Relaxed structures from a DFT study of interstitial B at the metastable form of the coincidence interface of Si-terminated NiSi2(111) with O-terminated α-quartz SiO2(0001)

They can include metastable forms and reference structures, such as a clean host or a free molecule. Learned potentials proposed many of the starting structures, and made any amorphous part.

A periodic cell (BNi37O48Si94), relaxed in r2SCAN with the first 33 atoms held:
180
Lattice="9.52 3.2978 0 -7.616 6.5957 0 -0.1649 -0.3403 27.5244" pbc="T T T"
Si -4.725 6.438 22.574
Si 0.007 7.894 22.567
Si -1.216 3.281 22.749
Si 3.422 4.505 22.912
O 3.299 1.285 23.177
O 0.062 6.481 23.345
O -1.65 4.631 23.546
O 7.673 2.518 23.643
O -0.281 2.346 23.702
O 2.869 5.795 23.733
O -5.008 5.403 23.787
O 3.897 3.492 24.135
Si -0.904 5.771 24.498
Si 3.814 1.872 24.638
Si 0.181 2.374 25.287
Si 2.185 5.782 25.254
Si 0.182 8.958 25.283
Si -5.48 5.61 25.359
Si 5.989 5.664 25.499
Ni -1.783 7.681 25.869
Ni 2.107 1.283 26.104
Ni 4.049 4.513 26.11
Ni 0.314 4.602 26.08
Ni -1.708 1.211 26.214
Ni 2.094 7.889 26.163
Ni -3.618 4.494 26.277
Si 0.221 0.179 26.719
Si 5.904 3.304 26.705
Si 3.986 6.716 26.737
Si 2.149 3.438 26.804
Si -1.619 3.474 26.782
Si -3.626 6.698 26.785
Si 0.19 6.78 26.765
Si -1.543 8.13 0.685
Si 2.303 1.596 0.823
Si 4.205 4.818 0.812
Si 0.429 4.885 0.815
Si -1.509 1.584 0.891
Si -3.367 4.91 0.931
Si 2.291 8.182 0.861
Ni 6.114 3.718 1.602
Ni 4.22 7.04 1.599
Ni 0.372 7.084 1.646
Ni 0.397 0.494 1.655
Ni -1.464 3.781 1.684
Ni 2.314 3.778 1.693
Ni -3.414 7.104 1.682
Si 6.126 5.942 2.348
Si 0.421 2.676 2.412
Si 4.21 2.681 2.413
Si -5.319 5.967 2.357
Si -1.506 5.991 2.401
Si 2.29 5.986 2.364
Si 0.404 9.268 2.38
Si 6.118 3.749 3.918
Si 0.382 7.075 3.945
Si 4.205 7.062 3.92
Si 0.399 0.487 3.957
Si -1.491 3.778 3.972
Si 2.315 3.777 3.975
Si -3.409 7.097 3.966
Ni 6.114 5.945 4.675
Ni -5.316 5.967 4.698
Ni -1.521 5.981 4.748
Ni 2.292 5.988 4.709
Ni 0.41 9.265 4.726
Ni 0.416 2.68 4.758
Ni 4.222 2.694 4.771
Si -1.501 1.572 5.474
Si 2.321 1.567 5.493
Si -3.421 4.849 5.463
Si 0.395 4.891 5.493
Si 4.199 4.895 5.483
Si -1.495 8.18 5.514
Si 2.312 8.173 5.498
Si 6.109 5.949 7.015
Si -5.305 5.971 7.041
Si 0.415 2.685 7.073
Si 4.226 2.692 7.091
Si -1.531 5.999 7.072
Si 2.286 5.993 7.051
Si 0.419 9.261 7.06
Ni -1.494 1.57 7.773
Ni 2.332 1.572 7.804
Ni -3.436 4.828 7.764
Ni 0.373 4.913 7.801
Ni 4.189 4.909 7.796
Ni -1.488 8.195 7.841
Ni 2.328 8.172 7.817
Si -1.523 3.772 8.543
Si 0.421 0.482 8.568
Si 2.287 3.792 8.558
Si 6.107 3.804 8.58
Si -3.381 7.037 8.559
Si 0.4 7.125 8.642
Si 4.199 7.075 8.69
Si -1.469 1.564 10.123
Si 4.155 4.839 10.14
Si 2.402 1.62 10.199
Si -3.428 4.806 10.162
Si 0.335 4.974 10.158
Si 2.334 8.222 10.223
Si -1.532 8.286 10.339
Ni 0.467 0.515 10.805
Ni -1.526 3.756 10.787
Ni 2.165 3.905 10.786
Ni 6.127 3.924 10.815
Ni -3.274 6.912 10.786
Ni 0.43 7.211 10.908
Ni 4.21 7.115 11.013
Ni 4.127 2.629 11.414
Si 0.395 2.703 11.564
Si 2.204 6.027 11.636
Si 8 2.836 11.698
Si -1.368 5.986 11.667
Si -5.296 6.037 11.756
Si 6.107 5.998 11.753
B 3.353 1.08 12.309
Ni 3.99 4.891 12.468
Si -1.403 3.069 13.086
Si 3.592 2.722 13.602
Si 8.076 4.048 13.761
Si -0.917 5.239 13.887
Si 3.911 6.343 14.029
O 2.192 2.951 14.444
O -0.137 0.113 14.527
O 2.911 7.554 14.462
O 0.558 5.074 14.608
O 4.632 2.037 14.697
O -1.792 6.199 14.841
O 6.847 4.178 14.86
O 5.2 6.445 15.015
Si 1.432 3.966 15.434
Si 2.178 8.693 15.383
Si -2.595 7.365 15.623
Si 6.16 5.346 15.763
O 0.814 8.087 15.997
O -3.902 6.626 16.199
O 2.555 4.785 16.299
O -2.201 2.965 16.407
O 0.452 3.074 16.38
O -6.373 5.84 16.578
O 5.197 4.586 16.805
O -1.677 7.907 16.836
Si -0.881 3.201 17.308
Si -4.96 6.13 17.295
Si -0.156 8.19 17.29
Si 3.709 4.582 17.441
O -0.85 4.693 17.909
O 7.544 3.046 17.988
O -4.488 4.762 18.038
O 3.48 3.156 18.136
O 0.312 7.051 18.335
O 2.443 0.706 18.376
O -0.942 2.116 18.493
O 3.633 5.812 18.475
Si -0.291 5.724 19.025
Si 4.29 7.13 19.148
Si 2.996 2 19.154
Si 7.937 4.088 19.162
O 3.096 7.992 19.782
O 0.924 5.069 19.876
O -1.574 6.131 19.904
O 1.745 2.557 19.998
O -0.438 0.177 20.091
O 4.269 1.577 20.055
O 6.625 4.423 20.062
O -4.165 3.39 20.279
Si 1.135 3.782 20.846
Si 2.34 8.951 20.825
Si -2.441 7.093 20.855
Si 5.905 5.421 21.126
O -0.346 3.491 21.406
O -3.44 6.082 21.648
O 1.322 8.006 21.649
O -6.083 6.452 21.704
O -1.395 7.959 21.749
O 4.648 4.744 21.895
O 2.158 4.002 22.064
O -2.578 2.563 22.275

A periodic cell (BNi37O48Si94), relaxed in r2SCAN with the first 33 atoms held:
180
Lattice="9.52 3.2978 0 -7.616 6.5957 0 -0.1649 -0.3403 27.5244" pbc="T T T"
Si -4.725 6.438 22.574
Si 0.007 7.894 22.567
Si -1.216 3.281 22.749
Si 3.422 4.505 22.912
O 3.299 1.285 23.177
O 0.062 6.481 23.345
O -1.65 4.631 23.546
O 7.673 2.518 23.643
O -0.281 2.346 23.702
O 2.869 5.795 23.733
O -5.008 5.403 23.787
O 3.897 3.492 24.135
Si -0.904 5.771 24.498
Si 3.814 1.872 24.638
Si 0.181 2.374 25.287
Si 2.185 5.782 25.254
Si 0.182 8.958 25.283
Si -5.48 5.61 25.359
Si 5.989 5.664 25.499
Ni -1.783 7.681 25.869
Ni 2.107 1.283 26.104
Ni 4.049 4.513 26.11
Ni 0.314 4.602 26.08
Ni -1.708 1.211 26.214
Ni 2.094 7.889 26.163
Ni -3.618 4.494 26.277
Si 0.221 0.179 26.719
Si 5.904 3.304 26.705
Si 3.986 6.716 26.737
Si 2.149 3.438 26.804
Si -1.619 3.474 26.782
Si -3.626 6.698 26.785
Si 0.19 6.78 26.765
Si -1.538 8.111 0.695
Si 2.306 1.574 0.83
Si 4.209 4.793 0.818
Si 0.431 4.86 0.82
Si -1.507 1.554 0.898
Si -3.362 4.882 0.936
Si 2.294 8.151 0.869
Ni 6.117 3.692 1.625
Ni 4.227 7.01 1.607
Ni 0.401 0.461 1.662
Ni -1.459 3.75 1.691
Ni 2.318 3.751 1.706
Ni -3.412 7.075 1.688
Ni 0.377 7.052 1.663
Si 0.426 2.641 2.422
Si 4.213 2.648 2.436
Si -5.313 5.933 2.375
Si 6.133 5.914 2.374
Si -1.506 5.959 2.42
Si 2.301 5.955 2.387
Si 0.409 9.235 2.404
Si 6.124 3.7 3.95
Si 4.223 7.013 3.936
Si 0.407 0.43 3.97
Si -1.481 3.73 3.986
Si 2.324 3.731 3.995
Si -3.402 7.049 3.98
Si 0.393 7.02 3.969
Ni -5.305 5.914 4.717
Ni 2.316 5.941 4.745
Ni 6.129 5.9 4.715
Ni 0.425 2.619 4.769
Ni 4.222 2.638 4.804
Ni -1.52 5.931 4.776
Ni 0.42 9.204 4.76
Si -1.485 1.51 5.509
Si 2.325 1.504 5.538
Si -3.416 4.798 5.513
Si 0.408 4.832 5.494
Si 4.22 4.833 5.532
Si 2.331 8.12 5.549
Si -1.493 8.125 5.559
Si 0.434 2.598 7.087
Si 4.223 2.606 7.131
Si -5.283 5.895 7.069
Si -1.523 5.927 7.1
Si 2.324 5.913 7.086
Si 6.13 5.875 7.057
Si 0.437 9.174 7.099
Ni -1.469 1.476 7.819
Ni -3.421 4.762 7.843
Ni 0.396 4.828 7.786
Ni 2.331 1.482 7.87
Ni 4.227 4.812 7.865
Ni -1.49 8.118 7.903
Ni 2.365 8.095 7.9
Si -1.486 3.689 8.552
Si 2.298 3.695 8.595
Si 0.417 7.027 8.628
Si 0.457 0.401 8.68
Si 6.138 3.709 8.682
Si -3.385 6.97 8.652
Si 4.231 6.959 8.758
Si -1.408 1.466 10.122
Si 0.356 4.868 10.118
Si -3.419 4.735 10.212
Si 4.217 4.692 10.201
Si 2.445 1.504 10.339
Si 2.393 8.093 10.275
Si -1.583 8.164 10.365
Ni -1.481 3.659 10.807
Ni 2.162 3.774 10.823
Ni -3.348 6.832 10.91
Ni 0.432 7.059 10.883
Ni 0.47 0.393 11.018
Ni 6.274 3.802 10.988
Ni 4.254 6.975 11.159
Ni 4.179 2.613 11.421
Si 0.457 2.621 11.631
Si -1.398 5.89 11.654
Si 2.135 5.877 11.689
Si 6.176 5.884 11.718
Si 0.385 9.135 11.693
Si -5.2 5.879 11.806
Ni 3.938 4.88 12.475
Si -1.367 3.142 13.047
Si -0.428 0.759 13.089
B 7.025 4.603 13.204
Si 3.647 2.968 13.608
Si 3.981 6.751 13.632
Si -0.894 5.294 13.878
O 2.796 7.629 14.355
O 0.179 0.286 14.517
O 4.575 1.914 14.464
O 2.24 2.972 14.483
O 6.495 4.409 14.467
O 0.576 5.092 14.56
O 5.195 6.76 14.756
O -1.791 6.166 14.872
Si 2.21 8.776 15.344
Si 1.383 3.967 15.433
Si 5.977 5.549 15.523
Si -2.647 7.366 15.534
O 0.756 8.328 15.883
O -3.944 6.64 16.143
O -2.3 2.956 16.273
O 0.33 3.054 16.269
O 2.371 4.791 16.418
O 5.02 4.75 16.537
O -6.371 5.768 16.612
O -1.74 8.017 16.696
Si -0.995 3.17 17.208
Si -0.213 8.226 17.181
Si -4.958 6.155 17.289
Si 3.655 4.649 17.4
O -0.956 4.636 17.876
O 7.446 2.986 18.044
O 3.588 3.21 18.117
O -4.447 4.824 18.074
O 0.254 6.973 18.09
O 2.461 0.782 18.317
O -1.037 2.068 18.375
O 3.667 5.859 18.458
Si -0.357 5.724 18.918
Si 3.015 2.07 19.115
Si 7.897 4.072 19.145
Si 4.307 7.171 19.155
O 0.848 5.117 19.825
O -1.611 6.223 19.796
O 3.097 8.021 19.776
O 1.738 2.649 19.909
O -0.432 0.209 20.054
O 4.235 1.624 20.076
O 6.614 4.434 20.07
O -4.169 3.409 20.296
Si 1.118 3.839 20.805
Si -2.457 7.122 20.829
Si 2.333 8.982 20.814
Si 5.901 5.433 21.133
O -0.341 3.506 21.405
O -3.445 6.096 21.626
O 1.309 8.035 21.631
O -6.09 6.468 21.707
O -1.395 7.947 21.742
O 4.657 4.748 21.908
O 2.165 4.049 22.012
O -2.575 2.565 22.276

A periodic cell (BNi37O48Si94), relaxed in r2SCAN with the first 33 atoms held:
180
Lattice="9.52 3.2978 0 -7.616 6.5957 0 -0.1649 -0.3403 27.5244" pbc="T T T"
Si -4.725 6.438 22.574
Si 0.007 7.894 22.567
Si -1.216 3.281 22.749
Si 3.422 4.505 22.912
O 3.299 1.285 23.177
O 0.062 6.481 23.345
O -1.65 4.631 23.546
O 7.673 2.518 23.643
O -0.281 2.346 23.702
O 2.869 5.795 23.733
O -5.008 5.403 23.787
O 3.897 3.492 24.135
Si -0.904 5.771 24.498
Si 3.814 1.872 24.638
Si 0.181 2.374 25.287
Si 2.185 5.782 25.254
Si 0.182 8.958 25.283
Si -5.48 5.61 25.359
Si 5.989 5.664 25.499
Ni -1.783 7.681 25.869
Ni 2.107 1.283 26.104
Ni 4.049 4.513 26.11
Ni 0.314 4.602 26.08
Ni -1.708 1.211 26.214
Ni 2.094 7.889 26.163
Ni -3.618 4.494 26.277
Si 0.221 0.179 26.719
Si 5.904 3.304 26.705
Si 3.986 6.716 26.737
Si 2.149 3.438 26.804
Si -1.619 3.474 26.782
Si -3.626 6.698 26.785
Si 0.19 6.78 26.765
Si -1.528 8.116 0.695
Si 2.317 1.575 0.832
Si 4.221 4.798 0.819
Si 0.444 4.866 0.821
Si -1.488 1.561 0.899
Si -3.346 4.885 0.935
Si 2.308 8.158 0.869
Ni 6.134 3.701 1.623
Ni 4.244 7.016 1.608
Ni 0.418 0.464 1.673
Ni -1.443 3.757 1.694
Ni 2.331 3.755 1.708
Ni -3.396 7.076 1.686
Ni 0.389 7.061 1.659
Si 0.44 2.646 2.429
Si 4.231 2.651 2.424
Si -5.295 5.937 2.381
Si 6.152 5.921 2.377
Si -1.488 5.965 2.423
Si 2.315 5.964 2.381
Si 0.424 9.241 2.407
Si 6.15 3.711 3.947
Si 4.252 7.024 3.937
Si 0.431 0.439 3.981
Si -1.453 3.741 3.991
Si 2.347 3.737 3.997
Si -3.375 7.05 3.978
Si 0.418 7.033 3.965
Ni -5.276 5.922 4.731
Ni 6.162 5.912 4.722
Ni 2.343 5.955 4.732
Ni 0.447 2.63 4.78
Ni 4.253 2.638 4.78
Ni -1.487 5.942 4.782
Ni 0.439 9.215 4.765
Si -1.457 1.518 5.526
Si 2.356 1.52 5.537
Si -3.381 4.81 5.518
Si 0.442 4.846 5.499
Si 4.247 4.836 5.503
Si 2.353 8.132 5.545
Si -1.468 8.135 5.565
Si 0.466 2.615 7.101
Si 4.26 2.608 7.111
Si -5.247 5.915 7.083
Si -1.48 5.939 7.11
Si 2.366 5.937 7.071
Si 6.173 5.887 7.064
Si 0.461 9.187 7.109
Ni -1.432 1.48 7.844
Ni 4.262 4.809 7.81
Ni 0.457 4.853 7.792
Ni 2.371 1.511 7.862
Ni -3.375 4.776 7.852
Ni -1.468 8.125 7.918
Ni 2.392 8.118 7.893
Si -1.432 3.705 8.542
Si 2.347 3.713 8.61
Si 0.455 7.053 8.638
Si 0.509 0.416 8.7
Si 6.161 3.721 8.694
Si -3.362 6.983 8.675
Si 4.259 6.97 8.683
Si 4.23 4.726 10.139
Si 0.413 4.923 10.128
Si -1.393 1.45 10.164
Si -3.38 4.75 10.225
Si 2.48 1.538 10.331
Si 2.426 8.142 10.287
Si -1.575 8.168 10.391
Ni -1.392 3.678 10.774
Ni 2.224 3.833 10.855
Ni -3.352 6.833 10.943
Ni 0.455 7.139 10.896
Ni 0.555 0.422 11.024
Ni 6.232 3.825 11.025
Ni 4.271 6.921 10.99
Ni 4.195 2.63 11.448
Si 0.499 2.652 11.604
Si -1.369 5.92 11.65
Si -3.266 2.669 11.673
Si 2.159 5.952 11.69
Si 0.409 9.235 11.759
Si -5.177 5.785 11.907
Ni 4.003 4.904 12.496
Si -0.381 0.828 13.144
Si -1.381 3.033 13.081
B 5.731 4.384 13.149
Si 4.017 7.008 13.548
Si 3.575 2.897 13.556
Si -0.946 5.215 13.853
O 4.505 1.876 14.45
O 6.299 4.427 14.379
O 2.726 7.627 14.372
O 2.214 3.025 14.47
O 0.226 0.314 14.563
O 0.525 5.104 14.566
O -4.365 3.541 14.753
O -1.875 6.096 14.827
Si 1.339 3.991 15.437
Si 2.177 8.787 15.364
Si 5.885 5.589 15.496
Si -2.702 7.309 15.5
O 0.702 8.379 15.878
O -4.004 6.605 16.125
O -2.317 2.879 16.207
O 0.3 3.041 16.251
O 2.304 4.799 16.451
O 4.944 4.802 16.529
O -6.419 5.729 16.659
O -1.784 7.967 16.652
Si -1.036 3.114 17.177
Si -0.265 8.182 17.163
Si -4.989 6.12 17.296
Si 3.599 4.651 17.415
O -1.03 4.563 17.884
O 0.213 6.891 18.013
O 7.366 2.895 18.099
O 3.561 3.193 18.098
O -4.463 4.783 18.064
O 2.465 0.748 18.33
O -1.078 1.984 18.314
O 3.63 5.831 18.505
Si -0.392 5.67 18.887
Si 3.012 2.05 19.11
Si 7.867 4.018 19.14
Si 4.298 7.148 19.166
O 0.829 5.076 19.783
O -1.615 6.208 19.787
O 3.105 8.016 19.792
O 1.74 2.622 19.918
O -0.436 0.189 20.037
O 4.245 1.622 20.062
O 6.612 4.417 20.084
O -4.161 3.397 20.295
Si 1.118 3.827 20.795
Si -2.454 7.116 20.819
Si 2.334 8.981 20.818
Si 5.904 5.424 21.138
O -0.34 3.502 21.405
O -3.448 6.097 21.621
O 1.312 8.034 21.637
O -6.094 6.475 21.711
O -1.39 7.938 21.734
O 4.661 4.744 21.916
O 2.167 4.063 21.997
O -2.574 2.562 22.28

A periodic cell (Ni37O48Si94), relaxed in r2SCAN with the first 33 atoms held:
179
Lattice="9.52 3.2978 0 -7.616 6.5957 0 -0.1649 -0.3403 27.5244" pbc="T T T"
Si -4.725 6.438 22.574
Si 0.007 7.894 22.567
Si -1.216 3.281 22.749
Si 3.422 4.505 22.912
O 3.299 1.285 23.177
O 0.062 6.481 23.345
O -1.65 4.631 23.546
O 7.673 2.518 23.643
O -0.281 2.346 23.702
O 2.869 5.795 23.733
O -5.008 5.403 23.787
O 3.897 3.492 24.135
Si -0.904 5.771 24.498
Si 3.814 1.872 24.638
Si 0.181 2.374 25.287
Si 2.185 5.782 25.254
Si 0.182 8.958 25.283
Si -5.48 5.61 25.359
Si 5.989 5.664 25.499
Ni -1.783 7.681 25.869
Ni 2.107 1.283 26.104
Ni 4.049 4.513 26.11
Ni 0.314 4.602 26.08
Ni -1.708 1.211 26.214
Ni 2.094 7.889 26.163
Ni -3.618 4.494 26.277
Si 0.221 0.179 26.719
Si 5.904 3.304 26.705
Si 3.986 6.716 26.737
Si 2.149 3.438 26.804
Si -1.619 3.474 26.782
Si -3.626 6.698 26.785
Si 0.19 6.78 26.765
Si -1.537 8.102 0.694
Si 2.313 1.561 0.83
Si 0.437 4.847 0.819
Si 4.216 4.783 0.817
Si -1.498 1.539 0.896
Si -3.355 4.869 0.935
Si 2.3 8.139 0.869
Ni 6.125 3.681 1.623
Ni 4.235 6.998 1.607
Ni 0.411 0.446 1.665
Ni -1.452 3.734 1.685
Ni 2.327 3.737 1.703
Ni 0.379 7.04 1.655
Ni -3.405 7.059 1.691
Si 0.433 2.628 2.417
Si 4.222 2.633 2.43
Si -5.305 5.917 2.379
Si -1.498 5.94 2.415
Si 2.304 5.943 2.374
Si 6.141 5.9 2.371
Si 0.417 9.22 2.397
Si 6.138 3.679 3.946
Si 4.231 6.993 3.934
Si 0.419 0.409 3.973
Si -1.47 3.701 3.979
Si 2.337 3.71 3.991
Si -3.391 7.023 3.982
Si 0.396 6.998 3.959
Ni -5.294 5.888 4.726
Ni 2.318 5.924 4.723
Ni 6.139 5.877 4.713
Ni 0.438 2.599 4.763
Ni 4.24 2.615 4.793
Ni -1.509 5.893 4.766
Ni 0.431 9.18 4.753
Si -1.472 1.487 5.493
Si 2.339 1.484 5.531
Si -3.403 4.771 5.519
Si 0.422 4.809 5.493
Si 4.22 4.814 5.506
Si -1.479 8.087 5.539
Si 2.34 8.092 5.548
Si 0.451 2.572 7.084
Si 4.248 2.575 7.118
Si 6.142 5.847 7.055
Si -5.273 5.867 7.083
Si -1.509 5.872 7.094
Si 2.326 5.894 7.07
Si 0.447 9.137 7.095
Ni -1.45 1.443 7.796
Ni 2.357 1.463 7.85
Ni 0.423 4.799 7.79
Ni 4.217 4.794 7.821
Ni -3.41 4.725 7.855
Ni -1.471 8.052 7.865
Ni 2.368 8.062 7.897
Si -1.465 3.651 8.532
Si 2.323 3.661 8.607
Si 6.134 3.665 8.572
Si 0.479 0.373 8.656
Si -3.368 6.934 8.655
Si 0.431 6.987 8.655
Si 4.237 6.93 8.758
Si -1.42 1.409 10.133
Si 0.385 4.836 10.141
Si 4.22 4.677 10.177
Si 2.458 1.483 10.32
Si -3.376 4.648 10.254
Si 2.376 8.054 10.288
Si -1.57 8.067 10.36
Ni -1.42 3.595 10.75
Ni 2.206 3.744 10.846
Ni 6.2 3.713 10.789
Ni 0.517 0.351 10.948
Ni -3.35 6.773 10.905
Ni 0.442 7.016 10.924
Ni 4.245 6.918 11.143
Ni 4.191 2.555 11.45
Si 0.443 2.576 11.598
Si -1.398 5.785 11.665
Si 2.183 5.834 11.707
Si 6.235 5.791 11.711
Si 0.366 9.172 11.69
Si -5.205 5.823 11.76
Ni 4.062 4.844 12.497
Si -0.33 0.73 13.066
Si -1.783 2.585 13.504
Si 3.713 2.907 13.643
Si 4.025 6.725 13.673
Si -1.046 4.923 13.848
O 0.332 0.194 14.45
O 4.675 1.839 14.445
O 0.512 4.854 14.395
O 2.764 7.52 14.36
O 2.309 2.883 14.534
O -4.325 3.652 14.821
O 7.01 5.044 14.759
O -1.796 6.001 14.812
Si 2.266 8.726 15.334
Si 1.346 3.873 15.399
Si -2.565 7.249 15.494
Si 6.028 5.875 15.733
O 0.807 8.342 15.896
O -3.893 6.621 16.144
O 0.22 3.027 16.238
O 2.311 4.747 16.384
O 4.999 4.866 16.463
O -6.314 5.731 16.6
O -2.474 3.382 16.699
O -1.644 7.881 16.662
Si -0.163 8.25 17.188
Si -0.98 3.278 17.33
Si 3.636 4.699 17.335
Si -4.929 6.195 17.288
O 7.406 3.056 17.984
O -0.652 4.691 18.001
O 3.657 3.272 18.089
O -4.435 4.911 18.151
O 0.361 7.105 18.21
O 2.456 0.875 18.251
O -1.022 2.101 18.421
O 3.634 5.934 18.37
Si -0.236 5.848 19.033
Si 3.028 2.143 19.074
Si 7.895 4.082 19.132
Si 4.304 7.19 19.146
O 1.751 2.779 19.836
O -1.591 6.29 19.791
O 3.099 8.001 19.816
O -0.431 0.18 20.015
O 0.912 5.286 20.036
O 4.208 1.654 20.07
O 6.624 4.408 20.088
O -4.171 3.373 20.262
Si 1.132 3.885 20.84
Si -2.469 7.16 20.824
Si 2.331 8.984 20.818
Si 5.902 5.422 21.126
O -0.335 3.503 21.402
O -3.451 6.113 21.609
O 1.305 8.046 21.64
O -6.099 6.482 21.714
O -1.408 7.965 21.761
O 4.648 4.752 21.902
O 2.164 3.978 22.069
O -2.58 2.574 22.272

A periodic cell (BNi37O48Si94), relaxed in r2SCAN with the first 33 atoms held:
180
Lattice="9.52 3.2978 0 -7.616 6.5957 0 -0.1649 -0.3403 27.5244" pbc="T T T"
Si -4.725 6.438 22.574
Si 0.007 7.894 22.567
Si -1.216 3.281 22.749
Si 3.422 4.505 22.912
O 3.299 1.285 23.177
O 0.062 6.481 23.345
O -1.65 4.631 23.546
O 7.673 2.518 23.643
O -0.281 2.346 23.702
O 2.869 5.795 23.733
O -5.008 5.403 23.787
O 3.897 3.492 24.135
Si -0.904 5.771 24.498
Si 3.814 1.872 24.638
Si 0.181 2.374 25.287
Si 2.185 5.782 25.254
Si 0.182 8.958 25.283
Si -5.48 5.61 25.359
Si 5.989 5.664 25.499
Ni -1.783 7.681 25.869
Ni 2.107 1.283 26.104
Ni 4.049 4.513 26.11
Ni 0.314 4.602 26.08
Ni -1.708 1.211 26.214
Ni 2.094 7.889 26.163
Ni -3.618 4.494 26.277
Si 0.221 0.179 26.719
Si 5.904 3.304 26.705
Si 3.986 6.716 26.737
Si 2.149 3.438 26.804
Si -1.619 3.474 26.782
Si -3.626 6.698 26.785
Si 0.19 6.78 26.765
Si -1.583 8.137 0.687
Si 2.255 1.599 0.827
Si 4.159 4.826 0.813
Si 0.381 4.894 0.812
Si -1.562 1.59 0.892
Si -3.424 4.915 0.931
Si 2.239 8.188 0.863
Ni 6.058 3.729 1.607
Ni 4.161 7.047 1.6
Ni 0.313 7.091 1.646
Ni 0.341 0.499 1.66
Ni -1.521 3.791 1.676
Ni 2.259 3.787 1.684
Ni -3.468 7.107 1.68
Si 6.069 5.955 2.346
Si 0.36 2.687 2.399
Si 4.149 2.686 2.402
Si -5.377 5.973 2.36
Si -1.568 5.996 2.408
Si 2.228 5.994 2.362
Si 0.341 9.274 2.381
Si 6.026 3.765 3.921
Si 0.287 7.086 3.947
Si 4.111 7.079 3.923
Si 0.306 0.499 3.965
Si -1.586 3.794 3.965
Si 2.222 3.791 3.965
Si -3.495 7.102 3.968
Ni 0.315 2.7 4.737
Ni 4.123 2.699 4.749
Ni -5.407 5.982 4.702
Ni 2.192 6.001 4.703
Ni 6.015 5.968 4.674
Ni 0.307 9.276 4.729
Ni -1.616 5.987 4.763
Si -1.602 1.592 5.46
Si 2.212 1.59 5.489
Si -3.525 4.863 5.489
Si 0.298 4.901 5.5
Si 4.095 4.9 5.464
Si -1.607 8.19 5.516
Si 2.209 8.187 5.492
Si 2.157 6.011 7.043
Si 5.965 5.972 7.015
Si 0.271 2.71 7.057
Si 4.077 2.7 7.075
Si 7.891 2.676 7.063
Si -5.438 5.999 7.054
Si -1.664 6.005 7.09
Ni -1.637 1.588 7.746
Ni 2.169 1.611 7.792
Ni -3.577 4.848 7.808
Ni 0.255 4.926 7.817
Ni 4.042 4.906 7.756
Ni -1.649 8.198 7.84
Ni 2.194 8.194 7.809
Si -1.652 3.781 8.538
Si 0.278 0.507 8.574
Si 2.149 3.799 8.614
Si 5.953 3.82 8.564
Si -3.566 7.079 8.577
Si 0.265 7.142 8.599
Si 4.036 7.058 8.675
Si -1.644 1.587 10.093
Si 3.969 4.856 10.109
Si -3.642 4.817 10.202
Si 0.185 5.032 10.18
Si 2.131 8.213 10.239
Si 2.191 1.657 10.256
Si -1.786 8.309 10.341
Ni 0.259 0.526 10.81
Ni -1.667 3.777 10.774
Ni 5.965 3.964 10.789
Ni -3.633 6.971 10.801
Ni 0.183 7.264 10.831
Ni 1.973 3.922 10.874
Ni 3.965 7.045 10.983
Ni 3.98 2.711 11.32
Si -1.715 6.05 11.496
Si 0.231 2.685 11.593
Si -5.515 6.003 11.613
Si 7.808 2.863 11.692
Si 5.981 6.02 11.754
Si 1.921 6.022 11.852
Ni 4.01 4.941 12.438
Si -1.576 3.072 13.1
Si 3.811 2.825 13.488
B 0.931 5.421 13.536
Si -1.085 5.308 13.56
Si 8.033 4.024 13.771
Si 3.934 6.302 14.097
O 4.875 1.898 14.352
O -0.148 0.099 14.489
O 2.474 2.715 14.48
O 3.039 7.604 14.512
O 1.486 5.113 14.726
O 6.854 4.108 14.933
O -1.502 6.179 14.873
O 5.154 6.296 15.169
Si 2.287 8.76 15.401
Si 1.828 3.738 15.547
Si -2.407 7.369 15.477
Si 6.251 5.301 15.856
O -3.731 6.636 16.037
O 0.999 8.103 16.115
O -2.076 2.992 16.304
O 0.553 3.066 16.276
O -6.232 6.045 16.515
O 2.914 4.289 16.584
O -1.58 8.035 16.702
O 5.493 4.59 17.085
Si -0.767 3.195 17.227
Si -4.815 6.396 17.198
Si -0.088 8.211 17.309
Si 4.003 4.644 17.711
O -0.751 4.668 17.864
O 2.673 1.201 17.996
O 7.609 3.028 18.073
O -4.406 5.159 18.181
O 3.759 6.14 18.249
O -0.858 2.099 18.403
O 0.251 7.043 18.368
O 3.844 3.526 18.843
Si -0.254 5.669 19.032
Si 4.32 7.384 19.122
Si 3.13 2.128 19.237
Si 7.943 4.16 19.171
O 3.031 8.146 19.707
O 0.989 5.015 19.85
O 1.766 2.484 20.027
O 6.604 4.596 19.984
O -1.526 5.973 19.972
O 4.25 1.345 20.065
O -0.505 0.302 20.22
O -4.243 3.514 20.297
Si 1.156 3.738 20.848
Si 2.302 9.026 20.839
Si -2.404 6.957 20.892
Si 5.865 5.523 21.102
O -0.331 3.479 21.406
O 1.324 8.024 21.646
O -3.411 6 21.73
O -6.073 6.472 21.7
O -1.384 7.913 21.727
O 4.637 4.796 21.883
O 2.169 3.973 22.07
O -2.595 2.611 22.252
